Relaxed structures: F-43m ScPtSb(100) on Fd-3m Si(100)

4 cells of ScPtSb(100) on 5 of Si(100), with [011] along [01-3]; the film is strained by −4.2% and −4.2% in the plane and +4.8% along its normal. The learned potential PET-MAD placed the film on the substrate, for up to three pairs of terminations. DFT then relaxed up to 6 Å on each side of the interface, with the rest of the substrate held and the rest of the film rigid, and the same atoms of each slab alone.

The interface (10 H, 28 Pt, 28 Sb, 28 Sc and 85 Si atoms), relaxed in r2SCAN+rVV10:
179
Lattice="3.8403 7.6806 0 -7.6806 3.8403 0 0 0 60.48" pbc="T T F"
H -1.918 1.659 6.798
H -5.758 5.5 6.798
H -1.918 5.5 6.798
H 1.923 5.5 6.798
H -1.918 9.34 6.798
H -5.766 3.691 7.948
H -1.926 3.691 7.948
H -5.766 7.531 7.948
H -1.926 7.531 7.948
H 1.915 7.531 7.948
Si -1.92 2.223 8.171
Si -5.761 6.063 8.171
Si -1.92 6.063 8.171
Si 1.92 6.063 8.171
Si -1.92 9.904 8.171
Si -0.001 1.895 9.463
Si -3.842 5.736 9.463
Si -0.001 5.736 9.463
Si -3.842 9.576 9.463
Si -0.001 9.576 9.463
Si -3.84 3.818 10.819
Si 0 3.818 10.819
Si -3.84 7.658 10.819
Si 0 7.658 10.819
Si -3.84 11.498 10.819
Si -5.761 3.842 12.175
Si -1.921 3.842 12.175
Si 1.92 3.842 12.175
Si -1.921 7.683 12.175
Si 1.92 7.683 12.175
Si -1.92 1.92 13.53
Si -5.76 5.76 13.53
Si -1.92 5.76 13.53
Si 1.92 5.76 13.53
Si -1.92 9.601 13.53
Si -3.84 1.92 14.887
Si 0 1.92 14.887
Si -3.84 5.76 14.887
Si 0 5.76 14.887
Si -3.84 9.601 14.887
Si 0 0 16.245
Si -3.84 3.84 16.245
Si 0 3.84 16.245
Si -3.84 7.681 16.245
Si 0 7.681 16.245
Si -5.76 3.84 17.603
Si -1.92 3.84 17.603
Si 1.92 3.84 17.603
Si -1.92 7.681 17.603
Si 1.92 7.681 17.603
Si -1.92 1.92 18.961
Si -5.76 5.76 18.961
Si -1.92 5.76 18.961
Si 1.92 5.76 18.961
Si -1.92 9.601 18.961
Si -3.84 1.92 20.318
Si 0 1.92 20.318
Si -3.84 5.76 20.318
Si 0 5.76 20.318
Si -3.84 9.601 20.318
Si 0 0 21.676
Si -3.84 3.84 21.676
Si 0 3.84 21.676
Si -3.84 7.681 21.676
Si 0 7.681 21.676
Si -5.76 3.84 23.034
Si -1.92 3.84 23.034
Si 1.92 3.84 23.034
Si -1.92 7.681 23.034
Si 1.92 7.681 23.034
Si -1.92 1.92 24.392
Si -5.76 5.76 24.392
Si -1.92 5.76 24.392
Si 1.92 5.76 24.392
Si -1.92 9.601 24.392
Si -0.001 1.969 25.729
Si -3.838 5.68 25.736
Si -3.847 9.574 25.745
Si -3.832 1.935 25.755
Si 0.003 5.853 25.778
Si -0.014 0.03 27.035
Si -3.848 7.585 27.045
Si -0.02 3.912 27.069
Si -3.827 3.797 27.176
Si -0.007 7.78 27.211
Si -5.813 3.705 28.444
Si -5.772 7.597 28.378
Si -1.875 3.825 28.527
Si -2.025 7.762 28.499
Si 2.005 7.818 28.488
Si 2.319 5.744 29.532
Si -6.444 5.708 29.639
Si -1.474 5.844 29.678
Si -2.927 9.545 29.738
Si -1.154 1.998 29.835
Pt -5.71 3.746 30.879
Pt 0.433 5.546 30.974
Sb -3.704 2.623 32.41
Sc -0.852 3.313 32.362
Sc 1.262 7.561 32.434
Sc -4.581 5.591 32.479
Sb -1.73 6.364 32.489
Sc -2.726 9.227 32.523
Sb 0.18 0.63 32.702
Sb 2.156 4.468 32.664
Pt -2.702 4.476 34.15
Pt -0.746 8.324 34.145
Pt 1.132 2.561 34.246
Pt 3.064 6.395 34.271
Sc -3.657 2.56 35.801
Sb -0.794 3.525 35.824
Sb -4.598 5.439 35.829
Sc -1.722 6.394 35.821
Sb 1.137 7.366 35.837
Sb -2.679 9.262 35.84
Sc 0.194 0.64 35.889
Sc 2.093 4.473 35.883
Pt -1.734 1.597 37.493
Pt -5.574 3.517 37.493
Pt 0.186 5.437 37.493
Pt -3.654 7.357 37.493
Sb 0.186 0.637 39.153
Sb -3.654 2.557 39.153
Sc -0.773 3.517 39.153
Sb 2.107 4.477 39.153
Sc -4.614 5.437 39.153
Sb -1.734 6.397 39.153
Sc 1.147 7.357 39.153
Sc -2.694 9.277 39.153
Pt 1.147 2.557 40.813
Pt -2.694 4.477 40.813
Pt 3.067 6.397 40.813
Pt -0.773 8.317 40.813
Sc 0.186 0.637 42.474
Sc -3.654 2.557 42.474
Sb -0.773 3.517 42.474
Sc 2.107 4.477 42.474
Sb -4.614 5.437 42.474
Sc -1.734 6.397 42.474
Sb 1.147 7.357 42.474
Sb -2.694 9.277 42.474
Pt -1.734 1.597 44.134
Pt -5.574 3.517 44.134
Pt 0.186 5.437 44.134
Pt -3.654 7.357 44.134
Sb 0.186 0.637 45.794
Sb -3.654 2.557 45.794
Sc -0.773 3.517 45.794
Sb 2.107 4.477 45.794
Sc -4.614 5.437 45.794
Sb -1.734 6.397 45.794
Sc 1.147 7.357 45.794
Sc -2.694 9.277 45.794
Pt 1.147 2.557 47.455
Pt -2.694 4.477 47.455
Pt 3.067 6.397 47.455
Pt -0.773 8.317 47.455
Sc 0.185 0.643 49.111
Sc -3.66 2.554 49.111
Sb -0.779 3.519 49.094
Sc 2.1 4.474 49.111
Sb -4.613 5.436 49.094
Sc -1.735 6.403 49.111
Sb 1.147 7.356 49.094
Sb -2.699 9.279 49.094
Pt -1.736 1.6 50.75
Pt -5.577 3.519 50.751
Pt 0.184 5.439 50.751
Pt -3.656 7.361 50.75
Sc -0.794 3.525 52.348
Sc -4.605 5.432 52.343
Sc 1.155 7.352 52.343
Sc -2.714 9.286 52.348
Sb 0.262 0.8 52.524
Sb -3.74 2.398 52.517
Sb 2.02 4.318 52.517
Sb -1.658 6.561 52.524
Pt -2.701 4.482 53.723
Pt 3.059 6.402 53.723

The strained slab of F-43m ScPtSb(100) alone (28 Pt, 28 Sb and 28 Sc atoms), relaxed in r2SCAN+rVV10:
84
Lattice="3.8403 7.6806 0 -7.6806 3.8403 0 0 0 35.84" pbc="T T F"
Pt -5.556 3.55 6.674
Pt 0.205 5.471 6.674
Sb 0.062 0.742 7.886
Sb -3.492 2.518 7.885
Sb -1.859 6.502 7.886
Sb -5.412 8.279 7.885
Sc -0.763 3.535 8.046
Sc -4.587 5.486 8.045
Sc 1.173 7.406 8.045
Sc -2.683 9.296 8.046
Pt 1.165 2.59 9.669
Pt -2.676 4.51 9.669
Pt 3.085 6.43 9.669
Pt -0.755 8.35 9.669
Sc 0.21 0.667 11.271
Sc -3.641 2.592 11.271
Sb -0.757 3.547 11.3
Sc 2.119 4.513 11.27
Sb -4.595 5.472 11.3
Sc -1.71 6.427 11.271
Sb 1.166 7.392 11.3
Sb -2.677 9.308 11.299
Pt -1.716 1.629 12.938
Pt -5.556 3.549 12.938
Pt 0.204 5.47 12.938
Pt -3.636 7.39 12.938
Sb 0.204 0.669 14.599
Sb -3.636 2.589 14.599
Sc -0.756 3.549 14.599
Sb 2.125 4.509 14.599
Sc -4.596 5.47 14.599
Sb -1.716 6.43 14.599
Sc 1.164 7.39 14.599
Sc -2.676 9.31 14.599
Pt 1.164 2.589 16.259
Pt -2.676 4.509 16.259
Pt 3.085 6.43 16.259
Pt -0.756 8.35 16.259
Sc 0.204 0.669 17.919
Sc -3.636 2.589 17.919
Sb -0.756 3.549 17.919
Sc 2.125 4.509 17.919
Sb -4.596 5.47 17.919
Sc -1.716 6.43 17.919
Sb 1.164 7.39 17.919
Sb -2.676 9.31 17.919
Pt -1.716 1.629 19.58
Pt -5.556 3.549 19.58
Pt 0.204 5.47 19.58
Pt -3.636 7.39 19.58
Sb 0.204 0.669 21.24
Sb -3.636 2.589 21.24
Sc -0.756 3.549 21.24
Sb 2.125 4.509 21.24
Sc -4.596 5.47 21.24
Sb -1.716 6.43 21.24
Sc 1.164 7.39 21.24
Sc -2.676 9.31 21.24
Pt 1.164 2.589 22.9
Pt -2.676 4.509 22.9
Pt 3.085 6.43 22.9
Pt -0.756 8.35 22.9
Sb -0.761 3.551 24.54
Sb -4.595 5.468 24.539
Sb 1.165 7.389 24.539
Sb -2.682 9.312 24.54
Sc 0.203 0.675 24.557
Sc -3.642 2.586 24.556
Sc 2.118 4.506 24.556
Sc -1.717 6.436 24.557
Pt -1.718 1.633 26.196
Pt -5.559 3.551 26.197
Pt 0.202 5.471 26.197
Pt -3.638 7.393 26.196
Sc -0.776 3.558 27.794
Sc -4.587 5.465 27.788
Sc 1.173 7.385 27.788
Sc -2.697 9.318 27.794
Sb 0.28 0.833 27.97
Sb -3.722 2.43 27.962
Sb 2.038 4.35 27.962
Sb -1.64 6.593 27.97
Pt -2.683 4.514 29.168
Pt 3.077 6.434 29.168
